Relaxed structures: Fm-3m VH2(111) on Pnma Ba3GeO(010)

15 cells of VH2(111) on 2 of Ba3GeO(010), with [4-3-1] along [101]; the film is strained by +1.6% and −1.3% in the plane and −0.1% along its normal. The learned potential PET-MAD placed the film on the substrate, for up to three pairs of terminations. DFT then relaxed up to 6 Å on each side of the interface, with the rest of the substrate held and the rest of the film rigid, and the same atoms of each slab alone.

The interface (60 Ba, 20 Ge, 120 H, 20 O and 60 V atoms), relaxed in r2SCAN+rVV10:
280
Lattice="7.5074 7.5859 0 -7.5074 7.5859 0 0 0 50.4" pbc="T T F"
O -3.362 3.684 6.839
O -3.362 11.27 6.839
Ba -2.309 9.255 6.901
Ba 5.199 9.255 6.901
Ba -1.814 5.381 7.009
Ba -1.814 12.967 7.009
Ba 2.91 3.92 8.979
Ba 2.91 11.506 8.979
Ge -0.3 3.423 9.137
Ge -0.3 11.009 9.137
Ge -3.646 7.307 9.236
Ge 3.862 7.307 9.236
Ba -6.844 7.733 9.16
Ba 0.664 7.733 9.16
Ba -1.664 5.399 11.367
Ba -2.174 9.232 11.391
Ba 5.333 9.232 11.391
Ba -1.664 12.985 11.367
O -7.45 7.572 11.721
O 0.057 7.572 11.721
O 3.684 3.782 11.816
O 3.684 11.368 11.816
Ba 1.61 2.164 12.212
Ba -5.364 5.957 12.212
Ba 2.143 5.957 12.212
Ba 1.61 9.75 12.212
Ba -3.212 3.687 14.484
Ge 0.071 4.029 14.484
Ba -0.542 7.48 14.484
Ba 6.965 7.48 14.484
Ge -3.825 7.822 14.484
Ge 3.682 7.822 14.484
Ba -3.212 11.273 14.484
Ge 0.071 11.615 14.484
Ba 1.61 2.164 16.757
Ba -5.364 5.957 16.757
Ba 2.143 5.957 16.757
Ba 1.61 9.75 16.757
O 0 0 17.16
O -3.754 3.793 17.16
O 3.754 3.793 17.16
O 0 7.586 17.16
Ba -1.611 5.422 17.562
Ba -2.143 9.215 17.562
Ba 5.364 9.215 17.562
Ba -1.611 13.008 17.562
Ge -0.071 3.557 19.835
Ba 3.212 3.899 19.835
Ge -3.683 7.35 19.835
Ge 3.825 7.35 19.835
Ba -6.965 7.692 19.835
Ba 0.542 7.692 19.835
Ge -0.071 11.143 19.835
Ba 3.212 11.485 19.835
Ba -1.611 5.422 22.107
Ba -2.143 9.215 22.107
Ba 5.364 9.215 22.107
Ba -1.611 13.008 22.107
O 0 0 22.51
O -3.754 3.793 22.51
O 3.754 3.793 22.51
O 0 7.586 22.51
Ba 1.61 2.164 22.912
Ba -5.364 5.957 22.912
Ba 2.143 5.957 22.912
Ba 1.61 9.75 22.912
Ba -3.212 3.687 25.185
Ge 0.071 4.029 25.185
Ba -0.542 7.48 25.185
Ba 6.965 7.48 25.185
Ge -3.825 7.822 25.185
Ge 3.682 7.822 25.185
Ba -3.212 11.273 25.185
Ge 0.071 11.615 25.185
Ba 1.61 2.164 27.458
Ba -5.364 5.957 27.458
Ba 2.143 5.957 27.458
Ba 1.61 9.75 27.458
O 3.741 11.39 27.585
O 3.677 3.78 27.855
O -7.478 7.577 27.915
O 0.039 7.645 27.976
Ba 5.255 9.302 28.245
Ba -1.774 5.44 28.347
Ba -2.183 9.25 28.308
Ba -1.687 13.027 28.254
Ge -0.223 3.384 30.303
Ge 3.808 7.241 30.315
Ge -3.706 7.215 30.467
Ba -6.905 7.73 30.476
Ba 0.709 7.953 30.553
Ge -0.373 11.135 30.56
Ba 2.836 3.94 30.657
Ba 2.325 12.181 32.358
Ba -1.249 5.388 32.611
Ba 5.411 5.471 32.65
Ba 5.224 9.282 32.571
Ba -2.525 9.248 32.679
O 3.492 3.759 33.213
O -2.988 3.864 33.419
H 1.436 4.691 34.651
H 0.057 2.1 34.776
H 0.063 7.147 34.843
H 3.074 7.143 34.826
H -4.41 9.49 34.771
H 1.553 9.678 34.85
H 0.042 12.221 34.822
H -5.959 7.148 34.858
H -2.933 7.209 34.893
H 6.044 7.173 34.88
V 3.193 3.768 34.961
H -4.602 4.707 34.968
H -1.328 4.702 35.041
H 4.565 9.585 35.018
H -1.432 9.709 35.002
H -2.769 12.345 34.97
V -2.981 3.833 35.385
V -5.969 8.881 35.645
V 0.195 3.738 35.687
V 1.599 6.261 35.654
V -4.457 6.4 35.736
V 0.077 8.831 35.695
V 3.009 8.802 35.729
V 6.139 8.857 35.748
V 1.485 11.355 35.739
V 0.064 13.888 35.681
V -1.434 6.419 35.764
V 4.499 6.384 35.764
V -2.978 8.875 35.782
V -1.396 11.405 35.768
H 1.754 3.007 36.126
H 0.095 0.412 36.237
H -1.435 3.016 36.183
H 3.068 5.36 36.159
H -2.948 5.508 36.198
H 1.534 7.964 36.228
H -3.003 10.622 36.214
H 3.056 10.56 36.192
H 0.085 5.485 36.256
H -4.484 8.083 36.272
H -1.444 8.091 36.297
H 4.575 8.077 36.287
H 0.042 10.512 36.277
H -1.458 13.128 36.285
H 1.553 13.091 36.26
H -2.949 3.797 37.355
H 1.563 6.313 37.434
H -5.953 8.857 37.43
H 0.046 3.8 37.451
H 3.059 3.789 37.486
H -4.454 6.318 37.483
H -1.436 6.303 37.505
H 4.561 6.316 37.511
H 0.054 8.836 37.469
H -2.944 8.852 37.529
H 3.067 8.86 37.48
H 6.045 8.855 37.497
H -1.456 11.372 37.516
H 1.558 11.386 37.49
H 0.047 13.921 37.462
V 1.527 2.966 38.044
V 0.049 0.455 38.071
V -1.464 2.978 38.053
V -2.949 5.48 38.05
V 0.068 5.49 38.083
V 3.051 5.5 38.058
V -4.453 8.022 38.078
V -1.441 8.001 38.101
V 1.566 8.028 38.061
V 4.555 8.022 38.097
V -2.961 10.549 38.091
V 0.057 10.544 38.089
V 3.073 10.565 38.051
V -1.441 13.078 38.091
V 1.546 13.092 38.072
H 0.035 2.147 38.671
H -4.457 4.668 38.657
H -1.443 4.666 38.655
H 1.555 4.66 38.66
H 4.556 4.669 38.664
H -5.96 7.203 38.661
H -2.955 7.175 38.672
H 0.073 7.186 38.667
H 3.052 7.192 38.674
H 6.064 7.197 38.669
H -4.473 9.718 38.657
H -1.447 9.711 38.67
H 1.572 9.724 38.666
H 4.557 9.728 38.658
H 0.059 12.247 38.671
H 0.051 0.418 39.884
H -1.45 2.947 39.884
H 1.553 2.947 39.884
H -2.952 5.475 39.884
H 0.051 5.475 39.884
H 3.054 5.475 39.884
H -4.453 8.004 39.884
H -1.45 8.004 39.884
H 1.553 8.004 39.884
H 4.556 8.004 39.884
H -2.952 10.533 39.884
H 0.051 10.533 39.884
H 3.054 10.533 39.884
H -1.45 13.061 39.884
H 1.553 13.061 39.884
V 0.051 2.117 40.472
V -4.453 4.646 40.472
V -1.45 4.646 40.472
V 1.553 4.646 40.472
V 4.556 4.646 40.472
V -5.955 7.174 40.472
V -2.952 7.174 40.472
V 0.051 7.174 40.472
V 3.054 7.174 40.472
V 6.057 7.174 40.472
V -4.453 9.703 40.472
V -1.45 9.703 40.472
V 1.553 9.703 40.472
V 4.556 9.703 40.472
V 0.051 12.232 40.472
H -2.951 3.82 41.079
H 0.052 3.82 41.079
H 3.055 3.82 41.079
H -4.453 6.349 41.079
H -1.45 6.349 41.079
H 1.553 6.349 41.079
H 4.556 6.349 41.079
H -5.954 8.878 41.079
H -2.951 8.878 41.079
H 0.052 8.878 41.079
H 3.055 8.878 41.079
H 6.058 8.878 41.079
H -1.45 11.406 41.079
H 1.553 11.406 41.079
H 0.052 13.935 41.079
H 0.051 2.124 42.297
H -4.453 4.652 42.297
H -1.45 4.652 42.297
H 1.553 4.652 42.297
H 4.556 4.652 42.297
H -5.955 7.181 42.297
H -2.952 7.181 42.297
H 0.051 7.181 42.297
H 3.054 7.181 42.297
H 6.057 7.181 42.297
H -4.453 9.71 42.297
H -1.45 9.71 42.297
H 1.553 9.71 42.297
H 4.556 9.71 42.297
H 0.051 12.238 42.297
V -2.95 3.829 42.819
V 0.053 3.829 42.819
V 3.056 3.829 42.819
V -4.452 6.357 42.819
V -1.449 6.357 42.819
V 1.554 6.357 42.819
V 4.557 6.357 42.819
V -5.953 8.886 42.819
V -2.95 8.886 42.819
V 0.053 8.886 42.819
V 3.056 8.886 42.819
V 6.059 8.886 42.819
V -1.449 11.414 42.819
V 1.554 11.414 42.819
V 0.053 13.943 42.819
H 0.054 0.461 43.588
H -1.447 2.989 43.588
H 1.556 2.989 43.588
H -2.949 5.518 43.588
H 0.054 5.518 43.588
H 3.057 5.518 43.588
H -4.45 8.047 43.588
H -1.447 8.047 43.588
H 1.556 8.047 43.588
H 4.559 8.047 43.588
H -2.949 10.575 43.588
H 0.054 10.575 43.588
H 3.057 10.575 43.588
H -1.447 13.104 43.588
H 1.556 13.104 43.588

The strained slab of Fm-3m VH2(111) alone (120 H and 60 V atoms), relaxed in r2SCAN+rVV10:
180
Lattice="7.5074 7.5859 0 -7.5074 7.5859 0 0 0 22.4" pbc="T T F"
H 0.034 2.096 6.833
H -4.47 4.625 6.833
H -1.468 4.625 6.833
H 1.535 4.624 6.832
H 4.539 4.625 6.833
H -5.972 7.153 6.833
H -2.969 7.153 6.833
H 0.034 7.153 6.833
H 3.037 7.153 6.833
H 6.04 7.153 6.833
H -4.471 9.682 6.832
H -1.468 9.682 6.833
H 1.535 9.682 6.833
H 4.538 9.682 6.833
H 0.034 12.21 6.833
V -2.969 3.791 7.653
V 0.034 3.792 7.653
V 3.037 3.791 7.653
V -4.471 6.32 7.653
V -1.468 6.32 7.653
V 1.536 6.319 7.653
V 4.539 6.32 7.653
V -5.972 8.848 7.653
V -2.969 8.849 7.653
V 0.034 8.848 7.653
V 3.037 8.848 7.653
V 6.04 8.849 7.653
V -1.467 11.377 7.653
V 1.536 11.377 7.653
V 0.034 13.906 7.653
H 0.034 0.44 8.176
H -1.468 2.969 8.176
H 1.535 2.968 8.176
H -2.969 5.497 8.176
H 0.034 5.497 8.176
H 3.037 5.497 8.176
H -4.471 8.025 8.176
H -1.468 8.026 8.176
H 1.535 8.025 8.176
H 4.538 8.026 8.176
H -2.969 10.555 8.176
H 0.034 10.554 8.176
H 3.037 10.554 8.176
H -1.467 13.083 8.176
H 1.535 13.083 8.176
H -2.969 3.789 9.401
H 0.034 3.789 9.401
H 3.037 3.789 9.401
H -4.471 6.318 9.401
H -1.468 6.318 9.401
H 1.535 6.318 9.401
H 4.538 6.318 9.401
H -5.972 8.847 9.401
H -2.969 8.847 9.401
H 0.034 8.847 9.401
H 3.037 8.847 9.401
H 6.04 8.847 9.401
H -1.468 11.375 9.401
H 1.535 11.375 9.401
H 0.034 13.904 9.401
V 0.034 0.436 10.001
V -1.468 2.964 10.001
V 1.535 2.965 10.001
V -2.969 5.493 10.001
V 0.034 5.493 10.001
V 3.037 5.493 10.001
V -4.471 8.022 10.001
V -1.468 8.022 10.001
V 1.535 8.022 10.001
V 4.538 8.022 10.001
V -2.97 10.55 10.001
V 0.034 10.55 10.001
V 3.037 10.55 10.001
V -1.468 13.079 10.001
V 1.535 13.079 10.001
H 0.034 2.134 10.592
H -4.471 4.662 10.592
H -1.468 4.662 10.592
H 1.535 4.662 10.592
H 4.538 4.662 10.592
H -5.972 7.191 10.592
H -2.969 7.191 10.592
H 0.034 7.191 10.592
H 3.037 7.191 10.592
H 6.04 7.191 10.592
H -4.471 9.72 10.592
H -1.468 9.72 10.592
H 1.535 9.72 10.592
H 4.538 9.72 10.592
H 0.034 12.248 10.592
H 0.034 0.419 11.811
H -1.468 2.948 11.811
H 1.535 2.948 11.811
H -2.969 5.476 11.811
H 0.034 5.476 11.811
H 3.037 5.476 11.811
H -4.471 8.005 11.811
H -1.468 8.005 11.811
H 1.535 8.005 11.811
H 4.538 8.005 11.811
H -2.969 10.534 11.811
H 0.034 10.534 11.811
H 3.037 10.534 11.811
H -1.468 13.062 11.811
H 1.535 13.062 11.811
V 0.033 2.118 12.399
V -4.471 4.647 12.399
V -1.468 4.647 12.399
V 1.535 4.647 12.399
V 4.538 4.647 12.399
V -5.973 7.175 12.399
V -2.97 7.175 12.399
V 0.033 7.175 12.399
V 3.036 7.175 12.399
V 6.039 7.175 12.399
V -4.471 9.704 12.399
V -1.468 9.704 12.399
V 1.535 9.704 12.399
V 4.538 9.704 12.399
V 0.033 12.233 12.399
H -2.969 3.821 13.005
H 0.034 3.821 13.005
H 3.037 3.821 13.005
H -4.47 6.35 13.005
H -1.467 6.35 13.005
H 1.536 6.35 13.005
H 4.539 6.35 13.005
H -5.972 8.879 13.005
H -2.969 8.879 13.005
H 0.034 8.879 13.005
H 3.037 8.879 13.005
H 6.04 8.879 13.005
H -1.467 11.407 13.005
H 1.536 11.407 13.005
H 0.034 13.936 13.005
H 0.034 2.125 14.224
H -4.471 4.654 14.224
H -1.468 4.654 14.224
H 1.535 4.654 14.224
H 4.538 4.654 14.224
H -5.972 7.182 14.224
H -2.969 7.182 14.224
H 0.034 7.182 14.224
H 3.037 7.182 14.224
H 6.04 7.182 14.224
H -4.471 9.711 14.224
H -1.468 9.711 14.224
H 1.535 9.711 14.224
H 4.538 9.711 14.224
H 0.034 12.239 14.224
V -2.968 3.83 14.746
V 0.035 3.83 14.746
V 3.038 3.83 14.746
V -4.47 6.358 14.746
V -1.467 6.358 14.746
V 1.536 6.358 14.746
V 4.539 6.358 14.746
V -5.971 8.887 14.746
V -2.968 8.887 14.746
V 0.035 8.887 14.746
V 3.038 8.887 14.746
V 6.041 8.887 14.746
V -1.467 11.415 14.746
V 1.536 11.415 14.746
V 0.035 13.944 14.746
H 0.037 0.462 15.515
H -1.465 2.99 15.515
H 1.538 2.991 15.515
H -2.966 5.519 15.515
H 0.037 5.519 15.515
H 3.04 5.519 15.515
H -4.468 8.048 15.515
H -1.465 8.048 15.515
H 1.538 8.048 15.515
H 4.541 8.048 15.515
H -2.966 10.576 15.515
H 0.037 10.576 15.515
H 3.04 10.576 15.515
H -1.465 13.105 15.515
H 1.538 13.105 15.515
